Relaxed structures from a DFT study of Fe on Al's site at the intrinsic stacking fault on (111) in AlP (F-43m)

They can include metastable forms and reference structures, such as a clean host or a free molecule. Learned potentials proposed many of the starting structures, and made any amorphous part.

A guest at one site (Al95FeP96, net moment 5 μB), relaxed in r2SCAN:
192
Lattice="11.6211 -6.7095 0 0 13.4189 0 0 0 25.3224" pbc="T T T"
P 5.811 -3.355 2.36
P 9.685 -3.355 2.36
P 0.001 0 2.358
P 3.873 0 2.358
P 7.748 0 2.36
P 1.937 3.354 2.358
P 5.811 3.355 2.36
P 9.685 3.355 2.36
P 0 6.709 2.36
P 3.874 6.709 2.36
P 7.748 6.71 2.36
P 1.937 10.064 2.36
Al 1.937 -1.118 3.149
Al 5.811 -1.118 3.149
Al 0.001 2.236 3.149
Al 3.874 2.236 3.149
Al 1.937 5.591 3.149
Al 9.685 5.591 3.149
Al 7.748 -4.473 3.15
Al 9.685 -1.118 3.15
Al 7.748 2.237 3.15
Al 5.811 5.591 3.15
Al 0.001 8.946 3.15
Al 3.874 8.946 3.15
P 7.748 -4.473 5.523
P 1.937 -1.118 5.522
P 5.811 -1.118 5.522
P 9.685 -1.118 5.523
P 0.001 2.236 5.522
P 3.874 2.236 5.522
P 7.748 2.237 5.523
P 1.937 5.591 5.522
P 5.811 5.591 5.523
P 9.685 5.592 5.522
P 0.001 8.946 5.523
P 3.874 8.946 5.523
Al 9.685 -5.591 6.313
Al 3.874 -2.236 6.313
Al 7.748 -2.236 6.313
Al 1.937 1.118 6.313
Al 5.811 1.118 6.313
Al 9.685 1.118 6.313
Al 0 4.473 6.313
Al 3.874 4.473 6.313
Al 7.748 4.473 6.313
Al 1.937 7.827 6.313
Al 5.811 7.828 6.313
Al 0.001 11.183 6.313
P 9.685 -5.591 8.685
P 3.874 -2.236 8.685
P 7.748 -2.236 8.685
P 1.937 1.118 8.685
P 5.811 1.118 8.685
P 9.685 1.118 8.686
P 0.001 4.473 8.685
P 3.874 4.473 8.685
P 7.748 4.473 8.685
P 1.937 7.828 8.685
P 5.811 7.828 8.686
P 0.001 11.183 8.685
Al 5.811 -3.355 9.482
Al 9.685 -3.355 9.481
Al 0.001 0 9.482
Al 3.874 0 9.482
Al 7.748 0 9.482
Al 1.937 3.355 9.482
Al 5.811 3.355 9.481
Al 9.685 3.355 9.482
Al 0.001 6.709 9.482
Al 3.874 6.709 9.482
Al 7.748 6.71 9.482
Al 1.937 10.064 9.481
P 5.811 -3.355 11.861
P 9.685 -3.355 11.861
P 0.001 0 11.861
P 3.874 0 11.861
P 7.748 0 11.861
P 1.937 3.355 11.861
P 5.811 3.355 11.861
P 9.685 3.355 11.861
P 0.001 6.709 11.861
P 3.874 6.709 11.861
P 7.748 6.709 11.861
P 1.937 10.064 11.861
Al 9.685 -5.591 12.655
Al 3.874 -2.236 12.656
Al 7.748 -2.237 12.656
Al 1.937 1.118 12.656
Al 5.811 1.118 12.655
Al 9.685 1.118 12.655
Al 0.001 4.473 12.655
Al 3.874 4.473 12.655
Al 7.748 4.473 12.656
Al 1.937 7.828 12.656
Al 5.811 7.828 12.655
Al 0 11.182 12.655
P 9.685 -5.592 15.035
P 3.874 -2.236 15.035
P 7.749 -2.237 15.035
P 1.937 1.118 15.035
P 5.811 1.118 15.035
P 9.685 1.118 15.034
P 0.001 4.473 15.035
P 3.874 4.473 15.035
P 7.747 4.472 15.035
P 1.937 7.829 15.035
P 5.811 7.828 15.034
P 0 11.183 15.035
Al 5.811 -3.355 15.823
Al 9.686 -3.355 15.824
Al 0.001 0 15.824
Al 3.874 0 15.824
Al 7.748 0 15.823
Al 1.937 3.355 15.824
Al 5.81 3.354 15.824
Al 9.684 3.355 15.823
Al 0.001 6.71 15.823
Al 3.874 6.71 15.823
Al 7.748 6.709 15.823
Al 1.937 10.065 15.824
P 5.812 -3.355 18.195
P 9.686 -3.356 18.197
P 0 0 18.196
P 3.874 0 18.196
P 7.748 -0.001 18.195
P 1.937 3.355 18.196
P 5.809 3.354 18.197
P 9.684 3.354 18.196
P 0.001 6.71 18.195
P 3.874 6.71 18.195
P 7.747 6.709 18.195
P 1.937 10.066 18.197
Al 7.749 -4.474 18.986
Al 1.937 -1.114 18.99
Al 5.811 -1.118 18.985
Al 9.686 -1.119 18.986
Al 0.004 2.234 18.989
Al 3.871 2.234 18.99
Al 7.747 2.236 18.986
Al 1.937 5.592 18.985
Al 5.81 5.591 18.986
Al 9.684 5.591 18.985
Al 0 8.947 18.986
Al 3.874 8.947 18.986
P 7.75 -4.474 21.358
P 1.937 -1.1 21.364
P 5.811 -1.118 21.357
P 9.686 -1.119 21.358
P 0.016 2.227 21.364
P 3.859 2.228 21.364
P 7.746 2.235 21.358
P 1.937 5.591 21.357
P 5.809 5.59 21.358
P 9.684 5.591 21.357
P 0.001 8.948 21.358
P 3.874 8.948 21.358
Al 9.69 -5.592 22.148
Al 3.872 -2.231 22.148
Al 7.748 -2.237 22.148
Fe 1.937 1.118 22.148
Al 5.805 1.117 22.148
Al 9.685 1.118 22.149
Al 0.004 4.469 22.148
Al 3.871 4.469 22.148
Al 7.747 4.473 22.148
Al 1.937 7.828 22.148
Al 5.811 7.828 22.149
Al 0.002 11.188 22.148
P 9.685 -5.591 24.52
P 3.873 -2.236 24.52
P 7.747 -2.236 24.52
P 1.937 1.118 24.501
P 5.81 1.119 24.52
P 9.685 1.118 24.521
P 0 4.472 24.52
P 3.874 4.472 24.52
P 7.748 4.473 24.52
P 1.937 7.827 24.52
P 5.811 7.828 24.521
P 0.001 11.183 24.52
Al 5.81 -3.354 25.31
Al 9.684 -3.355 25.31
Al 0.003 0.001 25.305
Al 3.872 0.001 25.305
Al 7.747 0 25.31
Al 1.937 3.352 25.305
Al 5.811 3.355 25.31
Al 9.685 3.355 25.31
Al 0.001 6.709 25.31
Al 3.874 6.709 25.31
Al 7.749 6.71 25.31
Al 1.937 10.064 25.31

A guest at one site (Al95FeP96, net moment 5 μB), relaxed in r2SCAN:
192
Lattice="11.6211 -6.7095 0 0 13.4189 0 0 0 25.3224" pbc="T T T"
P 5.811 -3.355 2.361
P 9.684 -3.354 2.361
P 0 0 2.361
P 3.874 0 2.361
P 7.748 0 2.361
P 1.937 3.355 2.361
P 5.811 3.355 2.361
P 9.684 3.355 2.361
P 0 6.71 2.361
P 3.874 6.71 2.361
P 7.747 6.709 2.361
P 1.937 10.064 2.361
Al 7.748 -4.473 3.152
Al 1.937 -1.118 3.15
Al 5.811 -1.118 3.151
Al 9.685 -1.118 3.152
Al 0 2.237 3.15
Al 3.874 2.237 3.15
Al 7.748 2.236 3.152
Al 1.937 5.591 3.151
Al 5.811 5.591 3.152
Al 9.685 5.591 3.151
Al 0 8.946 3.152
Al 3.874 8.946 3.152
P 7.748 -4.473 5.525
P 1.937 -1.118 5.523
P 5.81 -1.118 5.524
P 9.685 -1.118 5.525
P 0 2.237 5.523
P 3.874 2.237 5.523
P 7.747 2.236 5.525
P 1.937 5.591 5.524
P 5.81 5.591 5.525
P 9.684 5.591 5.524
P 0 8.946 5.525
P 3.874 8.946 5.525
Al 9.685 -5.591 6.314
Al 3.873 -2.236 6.315
Al 7.747 -2.236 6.314
Al 1.937 1.118 6.312
Al 5.81 1.118 6.314
Al 9.684 1.118 6.315
Al 0.001 4.472 6.314
Al 3.873 4.472 6.314
Al 7.748 4.473 6.314
Al 1.937 7.828 6.314
Al 5.811 7.828 6.315
Al 0 11.183 6.314
P 9.685 -5.591 8.688
P 3.873 -2.236 8.688
P 7.747 -2.236 8.686
P 1.937 1.118 8.683
P 5.809 1.118 8.688
P 9.684 1.118 8.687
P 0 4.472 8.688
P 3.873 4.472 8.688
P 7.748 4.473 8.686
P 1.937 7.827 8.686
P 5.811 7.828 8.687
P 0 11.183 8.688
Al 5.81 -3.354 9.483
Al 9.684 -3.355 9.482
Al 0.002 0.001 9.486
Al 3.872 0.001 9.486
Al 7.747 0 9.483
Al 1.937 3.352 9.486
Al 5.811 3.355 9.482
Al 9.685 3.355 9.483
Al 0 6.709 9.483
Al 3.874 6.709 9.483
Al 7.748 6.709 9.483
Al 1.937 10.063 9.482
P 5.809 -3.354 11.861
P 9.684 -3.355 11.86
P 0.014 0.008 11.866
P 3.86 0.008 11.866
P 7.745 0.001 11.861
P 1.937 3.338 11.866
P 5.811 3.355 11.86
P 9.686 3.356 11.861
P 0 6.707 11.861
P 3.874 6.707 11.861
P 7.749 6.71 11.861
P 1.937 10.063 11.86
Al 9.69 -5.59 12.656
Al 3.87 -2.233 12.656
Al 7.747 -2.236 12.655
Fe 1.937 1.118 12.658
Al 5.805 1.119 12.656
Al 9.684 1.118 12.656
Al 0.001 4.468 12.656
Al 3.872 4.468 12.655
Al 7.748 4.473 12.655
Al 1.937 7.826 12.655
Al 5.811 7.827 12.656
Al 0.004 11.186 12.656
P 9.684 -5.592 15.034
P 3.874 -2.237 15.034
P 7.748 -2.237 15.034
P 1.937 1.118 15.01
P 5.811 1.118 15.034
P 9.684 1.118 15.034
P 0 4.473 15.034
P 3.874 4.473 15.034
P 7.747 4.472 15.034
P 1.937 7.828 15.034
P 5.811 7.827 15.034
P 0 11.182 15.034
Al 5.811 -3.355 15.822
Al 9.685 -3.355 15.822
Al 0.002 0.001 15.817
Al 3.872 0.001 15.817
Al 7.747 -0.001 15.822
Al 1.937 3.353 15.817
Al 5.81 3.354 15.822
Al 9.684 3.355 15.822
Al 0 6.709 15.822
Al 3.873 6.709 15.822
Al 7.748 6.709 15.822
Al 1.937 10.065 15.822
P 5.811 -3.355 18.195
P 9.684 -3.355 18.195
P 0.001 0.001 18.192
P 3.873 0 18.192
P 7.748 0 18.195
P 1.937 3.353 18.192
P 5.811 3.355 18.195
P 9.684 3.355 18.194
P 0 6.709 18.195
P 3.874 6.709 18.195
P 7.748 6.709 18.194
P 1.937 10.064 18.195
Al 7.748 -4.473 18.985
Al 1.937 -1.118 18.984
Al 5.81 -1.118 18.983
Al 9.684 -1.118 18.985
Al 0 2.236 18.984
Al 3.874 2.236 18.983
Al 7.748 2.236 18.985
Al 1.937 5.591 18.983
Al 5.811 5.591 18.985
Al 9.685 5.591 18.983
Al 0 8.946 18.985
Al 3.874 8.946 18.985
P 7.747 -4.473 21.357
P 1.937 -1.118 21.356
P 5.81 -1.118 21.356
P 9.684 -1.118 21.357
P 0 2.236 21.357
P 3.874 2.236 21.357
P 7.748 2.237 21.357
P 1.937 5.591 21.356
P 5.811 5.591 21.357
P 9.685 5.592 21.356
P 0 8.946 21.357
P 3.874 8.946 21.357
Al 9.685 -5.591 22.147
Al 3.874 -2.236 22.147
Al 7.747 -2.236 22.147
Al 1.937 1.118 22.147
Al 5.811 1.118 22.147
Al 9.684 1.118 22.148
Al 0 4.473 22.147
Al 3.874 4.473 22.147
Al 7.748 4.473 22.147
Al 1.937 7.827 22.147
Al 5.811 7.828 22.148
Al 0 11.182 22.147
P 9.684 -5.591 24.52
P 3.874 -2.236 24.52
P 7.747 -2.236 24.52
P 1.937 1.118 24.52
P 5.811 1.118 24.52
P 9.684 1.118 24.52
P 0 4.473 24.52
P 3.874 4.473 24.52
P 7.748 4.473 24.52
P 1.937 7.827 24.52
P 5.811 7.828 24.52
P 0 11.182 24.52
Al 5.811 -3.355 25.311
Al 9.684 -3.354 25.31
Al 0 0 25.31
Al 3.874 0 25.31
Al 7.748 0 25.311
Al 1.937 3.355 25.31
Al 5.811 3.355 25.31
Al 9.685 3.355 25.311
Al 0 6.709 25.311
Al 3.874 6.709 25.311
Al 7.748 6.71 25.311
Al 1.937 10.064 25.31

A guest at one site (Al95FeP96, net moment 5 μB), relaxed in r2SCAN:
192
Lattice="11.6211 -6.7095 0 0 13.4189 0 0 0 25.3224" pbc="T T T"
P 5.812 -3.355 2.362
P 9.685 -3.355 2.362
P 0 0 2.362
P 3.874 0 2.362
P 7.748 0 2.361
P 1.937 3.355 2.362
P 5.81 3.354 2.362
P 9.684 3.355 2.362
P 0 6.71 2.362
P 3.874 6.709 2.361
P 7.748 6.709 2.362
P 1.938 10.064 2.362
Al 7.749 -4.474 3.152
Al 1.937 -1.118 3.152
Al 5.811 -1.119 3.152
Al 9.685 -1.118 3.152
Al 0 2.236 3.152
Al 3.873 2.236 3.152
Al 7.747 2.236 3.152
Al 1.937 5.591 3.152
Al 5.811 5.591 3.152
Al 9.685 5.591 3.152
Al 0 8.947 3.152
Al 3.874 8.946 3.152
P 7.749 -4.474 5.526
P 1.938 -1.119 5.525
P 5.812 -1.119 5.524
P 9.685 -1.118 5.524
P 0 2.237 5.525
P 3.872 2.235 5.526
P 7.747 2.236 5.524
P 1.937 5.592 5.524
P 5.81 5.59 5.524
P 9.684 5.591 5.525
P 0 8.948 5.526
P 3.875 8.945 5.524
Al 9.688 -5.593 6.318
Al 3.875 -2.237 6.314
Al 7.749 -2.237 6.314
Al 1.934 1.116 6.318
Al 5.81 1.117 6.315
Al 9.685 1.119 6.314
Al 0 4.473 6.314
Al 3.873 4.472 6.314
Al 7.747 4.472 6.314
Al 1.937 7.829 6.314
Al 5.812 7.827 6.314
Al 0 11.186 6.318
P 9.701 -5.601 8.693
P 3.875 -2.237 8.685
P 7.75 -2.238 8.686
P 1.921 1.109 8.693
P 5.809 1.117 8.687
P 9.685 1.121 8.686
P 0 4.473 8.685
P 3.872 4.471 8.687
P 7.747 4.472 8.685
P 1.937 7.83 8.686
P 5.813 7.826 8.687
P 0 11.201 8.693
Al 5.812 -3.355 9.482
Al 9.689 -3.359 9.482
Fe 0 0 9.486
Al 3.868 -0.002 9.482
Al 7.748 0 9.483
Al 1.933 3.35 9.482
Al 5.81 3.354 9.482
Al 9.686 3.36 9.482
Al 0 6.71 9.482
Al 3.874 6.709 9.483
Al 7.753 6.708 9.482
Al 1.935 10.07 9.482
P 0 0 11.838
P 5.81 -3.355 11.861
P 9.684 -3.355 11.86
P 3.874 0 11.86
P 7.748 0 11.861
P 1.937 3.354 11.86
P 5.811 3.355 11.861
P 9.685 3.354 11.86
P 0 6.709 11.86
P 3.874 6.709 11.861
P 7.748 6.71 11.86
P 1.937 10.064 11.86
Al 9.686 -5.592 12.65
Al 3.873 -2.236 12.654
Al 7.747 -2.237 12.655
Al 1.935 1.117 12.651
Al 5.811 1.118 12.655
Al 9.685 1.118 12.655
Al 0 4.472 12.654
Al 3.874 4.472 12.655
Al 7.748 4.473 12.654
Al 1.937 7.828 12.655
Al 5.811 7.828 12.655
Al 0 11.184 12.65
P 9.685 -5.592 15.032
P 3.874 -2.237 15.034
P 7.748 -2.237 15.034
P 1.937 1.118 15.032
P 5.811 1.118 15.034
P 9.685 1.118 15.034
P 0 4.473 15.034
P 3.874 4.473 15.034
P 7.748 4.473 15.034
P 1.937 7.828 15.034
P 5.811 7.828 15.034
P 0 11.183 15.032
Al 5.811 -3.355 15.823
Al 9.685 -3.355 15.821
Al 0 0 15.82
Al 3.874 0 15.821
Al 7.748 0 15.823
Al 1.937 3.355 15.821
Al 5.811 3.355 15.823
Al 9.685 3.355 15.822
Al 0 6.709 15.823
Al 3.874 6.709 15.823
Al 7.748 6.709 15.822
Al 1.937 10.064 15.821
P 5.811 -3.355 18.195
P 9.685 -3.355 18.194
P 0 0 18.193
P 3.874 0 18.194
P 7.748 0 18.195
P 1.937 3.354 18.194
P 5.811 3.355 18.195
P 9.685 3.355 18.194
P 0 6.709 18.195
P 3.874 6.709 18.195
P 7.748 6.709 18.194
P 1.937 10.064 18.194
Al 7.748 -4.473 18.985
Al 1.937 -1.118 18.985
Al 5.811 -1.118 18.985
Al 9.685 -1.119 18.985
Al 0 2.236 18.985
Al 3.874 2.236 18.985
Al 7.748 2.236 18.985
Al 1.937 5.591 18.985
Al 5.811 5.591 18.985
Al 9.685 5.591 18.985
Al 0 8.946 18.985
Al 3.874 8.946 18.985
P 7.748 -4.473 21.358
P 1.937 -1.118 21.358
P 5.811 -1.118 21.358
P 9.685 -1.118 21.358
P 0 2.236 21.358
P 3.874 2.236 21.358
P 7.748 2.236 21.358
P 1.937 5.591 21.358
P 5.811 5.591 21.358
P 9.685 5.591 21.358
P 0 8.946 21.358
P 3.874 8.946 21.358
Al 9.685 -5.591 22.148
Al 3.874 -2.237 22.148
Al 7.748 -2.237 22.148
Al 1.937 1.118 22.148
Al 5.811 1.118 22.148
Al 9.685 1.118 22.148
Al 0.001 4.473 22.148
Al 3.874 4.473 22.148
Al 7.748 4.473 22.148
Al 1.937 7.828 22.148
Al 5.811 7.828 22.148
Al 0.001 11.182 22.148
P 9.685 -5.591 24.521
P 3.874 -2.237 24.521
P 7.748 -2.237 24.521
P 1.937 1.118 24.521
P 5.811 1.118 24.521
P 9.685 1.118 24.521
P 0 4.473 24.521
P 3.874 4.473 24.521
P 7.748 4.473 24.521
P 1.937 7.828 24.521
P 5.811 7.828 24.521
P 0 11.182 24.521
Al 5.811 -3.355 25.311
Al 9.685 -3.355 25.311
Al 0.001 0 25.311
Al 3.874 0 25.311
Al 7.748 0 25.311
Al 1.937 3.355 25.311
Al 5.811 3.354 25.311
Al 9.685 3.355 25.311
Al 0.001 6.71 25.311
Al 3.874 6.709 25.311
Al 7.748 6.709 25.311
Al 1.937 10.064 25.311

A guest at one site (Al95FeP96, net moment 5 μB), relaxed in r2SCAN:
192
Lattice="11.6211 -6.7095 0 0 13.4189 0 0 0 25.3224" pbc="T T T"
P 5.811 -3.355 2.36
P 9.685 -3.355 2.36
P 0 0 2.36
P 3.874 0 2.36
P 7.748 0 2.361
P 1.937 3.355 2.36
P 5.811 3.355 2.361
P 9.685 3.355 2.36
P 0 6.709 2.36
P 3.874 6.709 2.361
P 7.748 6.709 2.36
P 1.937 10.064 2.36
Al 7.748 -4.473 3.151
Al 1.937 -1.118 3.151
Al 5.811 -1.118 3.151
Al 9.685 -1.119 3.151
Al 0 2.236 3.151
Al 3.874 2.237 3.151
Al 7.748 2.236 3.151
Al 1.937 5.591 3.151
Al 5.811 5.591 3.151
Al 9.685 5.591 3.151
Al 0 8.946 3.151
Al 3.874 8.946 3.151
P 7.747 -4.473 5.523
P 1.937 -1.118 5.523
P 5.811 -1.118 5.524
P 9.685 -1.118 5.524
P 0 2.236 5.523
P 3.874 2.236 5.523
P 7.748 2.236 5.524
P 1.937 5.591 5.524
P 5.811 5.591 5.524
P 9.685 5.591 5.523
P 0 8.945 5.523
P 3.874 8.946 5.524
Al 9.684 -5.591 6.313
Al 3.874 -2.237 6.314
Al 7.748 -2.237 6.314
Al 1.938 1.118 6.313
Al 5.811 1.118 6.314
Al 9.685 1.118 6.314
Al 0 4.473 6.314
Al 3.874 4.473 6.314
Al 7.748 4.473 6.314
Al 1.937 7.828 6.314
Al 5.811 7.827 6.314
Al 0 11.182 6.313
P 9.684 -5.591 8.685
P 3.874 -2.237 8.687
P 7.748 -2.237 8.687
P 1.937 1.118 8.685
P 5.811 1.118 8.687
P 9.684 1.118 8.687
P 0 4.473 8.687
P 3.874 4.473 8.687
P 7.748 4.473 8.687
P 1.937 7.828 8.687
P 5.811 7.827 8.687
P 0 11.182 8.685
Al 5.811 -3.355 9.482
Al 9.685 -3.356 9.483
Al 0 0 9.481
Al 3.873 0 9.483
Al 7.748 0 9.483
Al 1.937 3.354 9.483
Al 5.811 3.354 9.482
Al 9.685 3.355 9.483
Al 0 6.709 9.482
Al 3.874 6.709 9.483
Al 7.749 6.709 9.483
Al 1.937 10.064 9.483
P 5.811 -3.355 11.861
P 9.685 -3.356 11.863
P 0 0 11.857
P 3.873 0 11.863
P 7.748 0 11.862
P 1.937 3.354 11.863
P 5.811 3.354 11.861
P 9.685 3.355 11.863
P 0 6.71 11.861
P 3.874 6.709 11.862
P 7.749 6.709 11.863
P 1.937 10.065 11.863
Al 9.687 -5.593 12.66
Al 3.875 -2.237 12.656
Al 7.748 -2.237 12.656
Al 1.935 1.117 12.66
Al 5.81 1.118 12.656
Al 9.685 1.119 12.656
Al 0 4.473 12.656
Al 3.874 4.472 12.656
Al 7.747 4.472 12.656
Al 1.937 7.828 12.656
Al 5.812 7.827 12.656
Al 0 11.185 12.66
P 9.698 -5.599 15.04
P 3.874 -2.237 15.034
P 7.749 -2.238 15.035
P 1.924 1.11 15.04
P 5.809 1.117 15.035
P 9.685 1.12 15.035
P 0 4.473 15.034
P 3.873 4.472 15.035
P 7.748 4.473 15.034
P 1.937 7.829 15.035
P 5.813 7.827 15.035
P 0 11.197 15.04
Al 5.811 -3.355 15.823
Al 9.688 -3.359 15.823
Fe 0.001 0 15.821
Al 3.869 -0.001 15.823
Al 7.748 0 15.824
Al 1.934 3.351 15.823
Al 5.811 3.354 15.823
Al 9.687 3.359 15.823
Al 0 6.71 15.823
Al 3.874 6.709 15.824
Al 7.753 6.708 15.823
Al 1.936 10.068 15.823
P 5.811 -3.355 18.195
P 9.685 -3.356 18.195
P 0.001 0 18.174
P 3.874 0 18.195
P 7.748 0 18.196
P 1.938 3.354 18.195
P 5.812 3.355 18.195
P 9.686 3.355 18.195
P 0.001 6.709 18.195
P 3.874 6.709 18.195
P 7.749 6.71 18.195
P 1.937 10.064 18.195
Al 7.748 -4.473 18.985
Al 1.935 -1.117 18.979
Al 5.811 -1.118 18.985
Al 9.685 -1.119 18.985
Al 0.001 2.234 18.979
Al 3.875 2.236 18.985
Al 7.749 2.237 18.985
Al 1.937 5.59 18.985
Al 5.812 5.591 18.985
Al 9.687 5.592 18.979
Al 0.001 8.945 18.985
Al 3.874 8.946 18.985
P 7.748 -4.473 21.357
P 1.936 -1.118 21.355
P 5.811 -1.118 21.357
P 9.685 -1.119 21.357
P 0 2.235 21.355
P 3.874 2.236 21.358
P 7.748 2.236 21.357
P 1.938 5.591 21.357
P 5.811 5.591 21.357
P 9.686 5.592 21.355
P 0.001 8.946 21.358
P 3.874 8.946 21.357
Al 9.685 -5.591 22.146
Al 3.874 -2.236 22.146
Al 7.748 -2.237 22.148
Al 1.937 1.118 22.146
Al 5.811 1.118 22.148
Al 9.685 1.118 22.148
Al 0.001 4.472 22.146
Al 3.874 4.473 22.148
Al 7.748 4.473 22.146
Al 1.937 7.827 22.148
Al 5.811 7.828 22.148
Al 0.001 11.183 22.146
P 9.685 -5.591 24.519
P 3.874 -2.236 24.519
P 7.748 -2.237 24.52
P 1.937 1.118 24.519
P 5.811 1.118 24.52
P 9.685 1.118 24.52
P 0 4.472 24.519
P 3.874 4.473 24.52
P 7.748 4.473 24.519
P 1.937 7.827 24.52
P 5.811 7.828 24.52
P 0 11.182 24.519
Al 5.811 -3.355 25.31
Al 9.685 -3.355 25.31
Al 0 0 25.31
Al 3.874 0 25.31
Al 7.748 0 25.311
Al 1.937 3.354 25.31
Al 5.811 3.355 25.31
Al 9.685 3.355 25.31
Al 0.001 6.709 25.31
Al 3.874 6.709 25.311
Al 7.748 6.71 25.31
Al 1.937 10.064 25.31

A guest at one site (Al95FeP96, net moment 5 μB), relaxed in r2SCAN:
192
Lattice="11.6211 -6.7095 0 0 13.4189 0 0 0 25.3224" pbc="T T T"
P 5.811 -3.355 2.362
P 9.686 -3.355 2.363
P 0 0 2.362
P 3.874 0 2.362
P 7.748 0 2.362
P 1.937 3.356 2.362
P 5.809 3.354 2.363
P 9.683 3.355 2.362
P 0 6.711 2.362
P 3.874 6.711 2.362
P 7.747 6.709 2.362
P 1.937 10.067 2.363
Al 7.749 -4.473 3.152
Al 1.937 -1.114 3.156
Al 5.811 -1.118 3.151
Al 9.685 -1.118 3.152
Al 0.004 2.235 3.156
Al 3.87 2.235 3.156
Al 7.747 2.236 3.152
Al 1.937 5.592 3.151
Al 5.81 5.591 3.152
Al 9.684 5.591 3.151
Al 0 8.947 3.152
Al 3.874 8.947 3.152
P 7.749 -4.473 5.524
P 1.937 -1.1 5.531
P 5.811 -1.118 5.524
P 9.686 -1.119 5.524
P 0.016 2.228 5.531
P 3.858 2.228 5.531
P 7.745 2.236 5.524
P 1.937 5.592 5.523
P 5.809 5.59 5.525
P 9.684 5.591 5.524
P 0 8.948 5.524
P 3.874 8.948 5.524
Al 9.69 -5.592 6.314
Al 3.872 -2.231 6.314
Al 7.748 -2.236 6.314
Fe 1.937 1.118 6.314
Al 5.805 1.118 6.314
Al 9.684 1.119 6.315
Al 0.004 4.469 6.314
Al 3.87 4.469 6.314
Al 7.747 4.473 6.314
Al 1.937 7.829 6.314
Al 5.811 7.828 6.315
Al 0.002 11.188 6.314
P 9.685 -5.59 8.686
P 3.873 -2.236 8.686
P 7.747 -2.236 8.686
P 1.937 1.119 8.667
P 5.81 1.119 8.686
P 9.684 1.119 8.686
P 0 4.472 8.685
P 3.874 4.472 8.686
P 7.748 4.474 8.686
P 1.937 7.828 8.686
P 5.811 7.828 8.686
P 0.001 11.183 8.686
Al 5.81 -3.354 9.481
Al 9.684 -3.354 9.481
Al 0.002 0.002 9.477
Al 3.872 0.002 9.477
Al 7.747 0.001 9.481
Al 1.937 3.353 9.477
Al 5.811 3.355 9.481
Al 9.685 3.356 9.481
Al 0 6.709 9.481
Al 3.874 6.709 9.481
Al 7.748 6.71 9.481
Al 1.937 10.064 9.481
P 5.811 -3.354 11.86
P 9.684 -3.354 11.86
P 0 0.001 11.858
P 3.873 0.001 11.858
P 7.748 0 11.86
P 1.937 3.355 11.858
P 5.811 3.355 11.86
P 9.684 3.355 11.86
P 0 6.71 11.86
P 3.874 6.71 11.86
P 7.748 6.71 11.86
P 1.937 10.064 11.86
Al 9.685 -5.591 12.654
Al 3.874 -2.236 12.654
Al 7.747 -2.236 12.655
Al 1.937 1.119 12.653
Al 5.81 1.119 12.654
Al 9.684 1.119 12.655
Al 0 4.473 12.654
Al 3.874 4.473 12.654
Al 7.748 4.473 12.655
Al 1.937 7.828 12.655
Al 5.811 7.828 12.655
Al 0 11.183 12.654
P 9.685 -5.591 15.033
P 3.874 -2.236 15.033
P 7.748 -2.236 15.034
P 1.937 1.119 15.033
P 5.81 1.119 15.033
P 9.684 1.119 15.034
P 0 4.473 15.033
P 3.874 4.473 15.033
P 7.748 4.473 15.034
P 1.937 7.828 15.034
P 5.811 7.828 15.034
P 0 11.183 15.033
Al 5.811 -3.354 15.822
Al 9.685 -3.354 15.822
Al 0.001 0.001 15.822
Al 3.874 0.001 15.822
Al 7.747 0.001 15.822
Al 1.937 3.355 15.822
Al 5.811 3.355 15.822
Al 9.685 3.355 15.822
Al 0 6.71 15.822
Al 3.874 6.71 15.822
Al 7.748 6.71 15.822
Al 1.937 10.065 15.822
P 5.811 -3.354 18.195
P 9.685 -3.354 18.195
P 0 0 18.195
P 3.874 0 18.195
P 7.747 0 18.195
P 1.937 3.355 18.195
P 5.811 3.355 18.195
P 9.684 3.355 18.195
P 0 6.71 18.195
P 3.874 6.71 18.195
P 7.748 6.71 18.195
P 1.937 10.065 18.195
Al 7.748 -4.472 18.985
Al 1.937 -1.118 18.985
Al 5.811 -1.118 18.985
Al 9.684 -1.118 18.985
Al 0 2.237 18.985
Al 3.874 2.237 18.985
Al 7.748 2.237 18.985
Al 1.937 5.592 18.985
Al 5.811 5.592 18.985
Al 9.684 5.592 18.985
Al 0 8.946 18.985
Al 3.874 8.946 18.985
P 7.748 -4.473 21.358
P 1.937 -1.118 21.358
P 5.811 -1.118 21.358
P 9.684 -1.118 21.358
P 0 2.237 21.358
P 3.874 2.237 21.358
P 7.747 2.237 21.358
P 1.937 5.592 21.358
P 5.811 5.592 21.358
P 9.684 5.592 21.358
P 0 8.946 21.358
P 3.874 8.946 21.358
Al 9.684 -5.591 22.148
Al 3.874 -2.236 22.148
Al 7.748 -2.236 22.149
Al 1.937 1.119 22.149
Al 5.811 1.119 22.148
Al 9.684 1.119 22.148
Al 0 4.473 22.148
Al 3.874 4.473 22.148
Al 7.747 4.473 22.149
Al 1.937 7.829 22.148
Al 5.811 7.828 22.148
Al 0 11.183 22.148
P 9.684 -5.591 24.521
P 3.874 -2.236 24.521
P 7.748 -2.236 24.522
P 1.937 1.119 24.522
P 5.811 1.118 24.521
P 9.684 1.119 24.521
P 0 4.474 24.521
P 3.874 4.474 24.521
P 7.747 4.473 24.522
P 1.937 7.829 24.522
P 5.811 7.828 24.521
P 0 11.183 24.521
Al 5.811 -3.354 25.311
Al 9.686 -3.355 25.312
Al 0 0 25.312
Al 3.874 0 25.312
Al 7.748 0 25.311
Al 1.937 3.355 25.312
Al 5.81 3.355 25.312
Al 9.684 3.355 25.311
Al 0 6.71 25.311
Al 3.874 6.71 25.311
Al 7.747 6.71 25.311
Al 1.937 10.066 25.312
